Relaxed surfaces of ScAsTe (P213)

Miller indices refer to the conventional cell with roughly a = 6.8 Å. A slab's termination, or an adsorbate's site, needn't be the most stable one. Unless it was free, the lattice is the bulk crystal's, which may come from another functional.

A (100) slab (8 As, 8 Sc and 8 Te atoms), relaxed in r2SCAN:
24
Lattice="6.8357 0 0 0 6.8357 0 0 0 26.6681" pbc="T T F"
Te 0.801 2.487 7.414
As 4.156 4.22 7.463
Sc 1.854 5.11 8.366
Sc 4.987 1.965 8.606
Te 5.779 5.852 8.749
As 2.424 0.921 8.764
As 5.971 2.503 11.005
Te 2.547 4.339 11
Sc 1.634 1.454 11.336
Sc 5.406 5.093 11.672
Te 4.404 0.991 12.441
As 1.044 5.886 12.494
Te 0.986 2.427 14.227
As 4.462 4.367 14.174
Sc 1.988 5.16 14.996
Sc 5.052 1.964 15.332
As 2.553 0.915 15.664
Te 5.965 5.915 15.668
As 5.842 2.497 17.904
Te 2.361 4.402 17.919
Sc 1.57 1.453 18.062
Sc 5.271 5.143 18.302
As 0.738 6.033 19.205
Te 4.219 0.931 19.255

A (100) slab with H added as an adsorbate (8 As, 1 H, 8 Sc and 8 Te atoms, net moment 0.8 μB), relaxed in r2SCAN with the first 12 atoms held:
25
Lattice="6.8357 0 0 0 6.8357 0 0 0 26.6681" pbc="T T F"
Te 0.801 2.487 6.164
As 4.156 4.22 6.213
Sc 1.854 5.11 7.116
Sc 4.987 1.965 7.356
As 2.424 0.921 7.514
Te 5.779 5.852 7.499
Te 2.547 4.339 9.75
As 5.971 2.503 9.755
Sc 1.634 1.454 10.086
Sc 5.406 5.093 10.422
Te 4.404 0.991 11.191
As 1.044 5.886 11.244
As 4.53 4.321 12.914
Te 0.953 2.355 13.014
Sc 2.02 5.064 13.673
Sc 5.004 1.952 14.173
As 2.542 0.807 14.399
Te 5.997 5.898 14.417
Te 2.485 4.345 16.528
As 5.93 2.453 16.733
Sc 1.695 1.588 16.774
Sc 5.216 5.086 17.031
As 0.709 6.138 17.889
Te 4.236 0.903 18.024
H 1.216 5.664 19.229

A (100) slab with H added as an adsorbate (8 As, 1 H, 8 Sc and 8 Te atoms, net moment 0.8 μB), relaxed in r2SCAN with the first 12 atoms held:
25
Lattice="6.8357 0 0 0 6.8357 0 0 0 26.6681" pbc="T T F"
Te 0.801 2.487 6.164
As 4.156 4.22 6.213
Sc 1.854 5.11 7.116
Sc 4.987 1.965 7.356
As 2.424 0.921 7.514
Te 5.779 5.852 7.499
Te 2.547 4.339 9.75
As 5.971 2.503 9.755
Sc 1.634 1.454 10.086
Sc 5.406 5.093 10.422
Te 4.404 0.991 11.191
As 1.044 5.886 11.244
As 4.48 4.31 12.885
Te 0.937 2.368 13.015
Sc 1.997 5.073 13.704
Sc 4.972 1.971 14.196
Te 5.947 5.897 14.348
As 2.501 0.82 14.426
Te 2.56 4.356 16.559
H 0.291 6.515 16.647
As 5.982 2.532 16.7
Sc 1.722 1.596 16.835
Sc 5.309 5.16 17.036
Te 4.314 0.972 18.003
As 0.755 6.176 18.098

A (100) slab with H added as an adsorbate (8 As, 1 H, 8 Sc and 8 Te atoms), relaxed in r2SCAN with the first 12 atoms held:
25
Lattice="6.8357 0 0 0 6.8357 0 0 0 26.6681" pbc="T T F"
Te 0.801 2.487 6.164
As 4.156 4.22 6.213
Sc 1.854 5.11 7.116
Sc 4.987 1.965 7.356
As 2.424 0.921 7.514
Te 5.779 5.852 7.499
Te 2.547 4.339 9.75
As 5.971 2.503 9.755
Sc 1.634 1.454 10.086
Sc 5.406 5.093 10.422
Te 4.404 0.991 11.191
As 1.044 5.886 11.244
As 4.455 4.38 12.902
Te 0.978 2.398 12.997
Sc 1.976 5.116 13.748
Sc 5.037 1.985 14.043
As 2.596 0.864 14.356
Te 5.933 5.909 14.466
Te 2.244 4.426 16.648
Sc 1.537 1.461 16.701
As 5.466 2.69 16.795
Sc 5.011 5.402 17.105
H 6.737 2.291 17.668
As 0.514 6.195 17.899
Te 3.96 1.082 18.213

A (100) slab with H added as an adsorbate (8 As, 1 H, 8 Sc and 8 Te atoms, net moment 1 μB), relaxed in r2SCAN with the first 12 atoms held:
25
Lattice="6.8357 0 0 0 6.8357 0 0 0 26.6681" pbc="T T F"
Te 0.801 2.487 6.164
As 4.156 4.22 6.213
Sc 1.854 5.11 7.116
Sc 4.987 1.965 7.356
As 2.424 0.921 7.514
Te 5.779 5.852 7.499
Te 2.547 4.339 9.75
As 5.971 2.503 9.755
Sc 1.634 1.454 10.086
Sc 5.406 5.093 10.422
Te 4.404 0.991 11.191
As 1.044 5.886 11.244
As 4.457 4.404 12.934
Te 1.051 2.384 12.986
Sc 1.955 5.17 13.714
Sc 5.115 1.997 14.045
As 2.632 0.89 14.449
Te 5.91 5.913 14.526
Te 2.315 4.17 16.501
As 5.919 2.533 16.605
Sc 1.548 1.299 16.853
Sc 5.06 5.081 17.171
H 4.901 1.589 17.251
As 0.74 5.763 17.865
Te 3.478 0.154 18.705

A (100) slab with H added as an adsorbate (8 As, 1 H, 8 Sc and 8 Te atoms, net moment 1 μB), relaxed in r2SCAN with the first 12 atoms held:
25
Lattice="6.8357 0 0 0 6.8357 0 0 0 26.6681" pbc="T T F"
Te 0.801 2.487 6.164
As 4.156 4.22 6.213
Sc 1.854 5.11 7.116
Sc 4.987 1.965 7.356
As 2.424 0.921 7.514
Te 5.779 5.852 7.499
Te 2.547 4.339 9.75
As 5.971 2.503 9.755
Sc 1.634 1.454 10.086
Sc 5.406 5.093 10.422
Te 4.404 0.991 11.191
As 1.044 5.886 11.244
As 4.452 4.412 12.908
Te 0.991 2.428 13.025
Sc 1.983 5.156 13.781
Sc 4.982 1.976 13.996
Te 5.959 5.95 14.414
As 2.534 0.897 14.483
As 5.781 2.618 16.525
Te 2.346 4.517 16.69
Sc 1.437 1.574 16.831
Sc 5.19 5.214 17.031
H 2.963 1.781 18.139
As 0.527 6.225 18.057
Te 4.72 1.035 18.284

A (100) slab with CO added as an adsorbate (8 As, 1 C, 1 O, 8 Sc and 8 Te atoms), relaxed in r2SCAN with the first 12 atoms held:
26
Lattice="6.8357 0 0 0 6.8357 0 0 0 26.6681" pbc="T T F"
Te 0.801 2.487 6.164
As 4.156 4.22 6.213
Sc 1.854 5.11 7.116
Sc 4.987 1.965 7.356
As 2.424 0.921 7.514
Te 5.779 5.852 7.499
Te 2.547 4.339 9.75
As 5.971 2.503 9.755
Sc 1.634 1.454 10.086
Sc 5.406 5.093 10.422
Te 4.404 0.991 11.191
As 1.044 5.886 11.244
As 4.466 4.355 12.921
Te 0.992 2.424 12.984
Sc 1.987 5.162 13.734
Sc 5.067 1.955 14.09
As 2.564 0.912 14.417
Te 5.965 5.9 14.416
As 5.86 2.486 16.684
Te 2.38 4.388 16.654
Sc 1.591 1.447 16.819
Sc 5.284 5.153 17.115
Te 4.229 0.931 18.041
As 0.799 6.018 17.976
C 5.152 4.396 19.33
O 5.177 4.024 20.396

A (100) slab with CO added as an adsorbate (8 As, 1 C, 1 O, 8 Sc and 8 Te atoms), relaxed in r2SCAN with the first 12 atoms held:
26
Lattice="6.8357 0 0 0 6.8357 0 0 0 26.6681" pbc="T T F"
Te 0.801 2.487 6.164
As 4.156 4.22 6.213
Sc 1.854 5.11 7.116
Sc 4.987 1.965 7.356
As 2.424 0.921 7.514
Te 5.779 5.852 7.499
Te 2.547 4.339 9.75
As 5.971 2.503 9.755
Sc 1.634 1.454 10.086
Sc 5.406 5.093 10.422
Te 4.404 0.991 11.191
As 1.044 5.886 11.244
As 4.474 4.36 12.934
Te 0.997 2.416 12.977
Sc 1.985 5.158 13.727
Sc 5.075 1.949 14.076
As 2.577 0.903 14.396
Te 5.956 5.881 14.478
As 5.885 2.492 16.645
Te 2.412 4.406 16.617
Sc 1.616 1.462 16.79
Sc 5.33 5.121 17.185
Te 4.257 0.953 18.012
As 0.841 6.035 17.958
O 4.75 4.38 19.408
C 4.434 3.827 20.347

A (100) slab with CO added as an adsorbate (8 As, 1 C, 1 O, 8 Sc and 8 Te atoms), relaxed in r2SCAN with the first 12 atoms held:
26
Lattice="6.8357 0 0 0 6.8357 0 0 0 26.6681" pbc="T T F"
Te 0.801 2.487 6.164
As 4.156 4.22 6.213
Sc 1.854 5.11 7.116
Sc 4.987 1.965 7.356
As 2.424 0.921 7.514
Te 5.779 5.852 7.499
Te 2.547 4.339 9.75
As 5.971 2.503 9.755
Sc 1.634 1.454 10.086
Sc 5.406 5.093 10.422
Te 4.404 0.991 11.191
As 1.044 5.886 11.244
As 4.548 4.309 12.886
Te 0.89 2.283 13.048
Sc 1.993 4.971 13.646
As 2.516 0.69 14.343
Sc 4.883 2.037 14.327
Te 5.966 5.89 14.437
Te 2.772 4.007 16.304
Sc 1.731 1.338 16.762
As 6.072 2.404 16.807
Sc 5.375 5.036 17.077
Te 4.299 0.826 17.972
As 0.955 5.925 18.361
C 0.364 0.282 19.604
O 0.155 0.993 20.486
